Relaxed crystal structures

Cd2Cl3 (C2/m), relaxed in r2SCAN+rVV10:
{"group": "C2/m", "cell": {"a": 11.82, "b": 3.806, "c": 11.71, "beta": 97.18}, "sites": [["Cd", "4i", 0.0932, 0, 0.0737], ["Cd", "4i", 0.7017, 0, 0.36], ["Cl", "4i", 0.3484, 0, 0.4243], ["Cl", "4i", 0.0562, 0, 0.2977], ["Cl", "4i", 0.745, 0, 0.1385]]}

Cd2AlCl5 (I222), relaxed in r2SCAN+rVV10:
{"group": "I222", "cell": {"a": 7.429, "b": 8.115, "c": 8.217}, "sites": [["Cd", "4e", 0.1739, 0, 0], ["Cl", "2b", 0.5, 0, 0], ["Al", "2d", 0, 0.5, 0], ["Cl", "8k", 0.1789, 0.3477, 0.1424]]}

Cd2AlCl5 (P1), relaxed in r2SCAN+rVV10:
{"group": "P1", "cell": {"a": 6.532, "b": 6.403, "c": 6.49, "alpha": 79.85, "beta": 57.76, "gamma": 67.02}, "sites": [["Cd", "1a", 0.139, 0.02, 0.068], ["Cd", "1a", 0.8026, -0.0145, -0.0131], ["Cl", "1a", 0.6051, 0.9856, 0.7508], ["Al", "1a", 0.4248, 0.576, 0.4104], ["Cl", "1a", 0.7917, 0.4638, 0.3831], ["Cl", "1a", 0.4448, 0.4771, 0.0994], ["Cl", "1a", 0.3005, 0.9515, 0.3988], ["Cl", "1a", 0.1285, 0.4989, 0.7394]]}

CdCl (Immm), relaxed in r2SCAN+rVV10:
{"group": "Immm", "cell": {"a": 3.766, "b": 5.761, "c": 10.293}, "sites": [["Cd", "4i", 0, 0, 0.1275], ["Cl", "4j", 0.5, 0, 0.3057]]}

CdCl (C2/m), relaxed in r2SCAN+rVV10:
{"group": "C2/m", "cell": {"a": 12.261, "b": 3.992, "c": 4.471, "beta": 111.37}, "sites": [["Cd", "4i", 0.1068, 0, -0.0018], ["Cl", "4i", 0.3325, 0, 0.3296]]}

Cd2Cl3 (C2/m), relaxed in r2SCAN+rVV10:
{"group": "C2/m", "cell": {"a": 13.161, "b": 3.843, "c": 10.97, "beta": 88.18}, "sites": [["Cd", "4i", 0.0327, 0, 0.8858], ["Cd", "4i", 0.6877, 0, 0.6351], ["Cl", "4i", 0.1373, 0, 0.4812], ["Cl", "4i", 0.226, 0, 0.7941], ["Cl", "4i", 0.5019, 0, 0.7279]]}

CdCl (Cmc21), relaxed in r2SCAN+rVV10:
{"group": "Cmc2_1", "cell": {"a": 3.757, "b": 11.893, "c": 9.687}, "sites": [["Cd", "4a", 0, 0.9682, -0.0875], ["Cd", "4a", 0, 0.7596, 0], ["Cl", "4a", 0, 0.1345, 0.1132], ["Cl", "4a", 0, 0.5933, 0.7994]]}

CdCl (P21/m), relaxed in r2SCAN+rVV10:
{"group": "P2_1/m", "cell": {"a": 12.15, "b": 3.823, "c": 5.9, "beta": 127.46}, "sites": [["Cd", "2e", 0.8482, 0.25, -0.0338], ["Cd", "2e", 0.6485, 0.25, 0.0171], ["Cl", "2e", 0.1229, 0.25, 0.3167], ["Cl", "2e", 0.5494, 0.25, 0.2988]]}

CdAlCl4 (C2/m), relaxed in r2SCAN+rVV10:
{"group": "C2/m", "cell": {"a": 16.514, "b": 6.916, "c": 6.148, "beta": 100.78}, "sites": [["Cd", "4i", 0.0641, 0, 0.9032], ["Al", "4i", 0.657, 0, 0.8073], ["Cl", "8j", 0.1102, 0.2468, 0.6167], ["Cl", "4i", 0.2119, 0, 0.1826], ["Cl", "4i", 0.6198, 0, 0.1165]]}
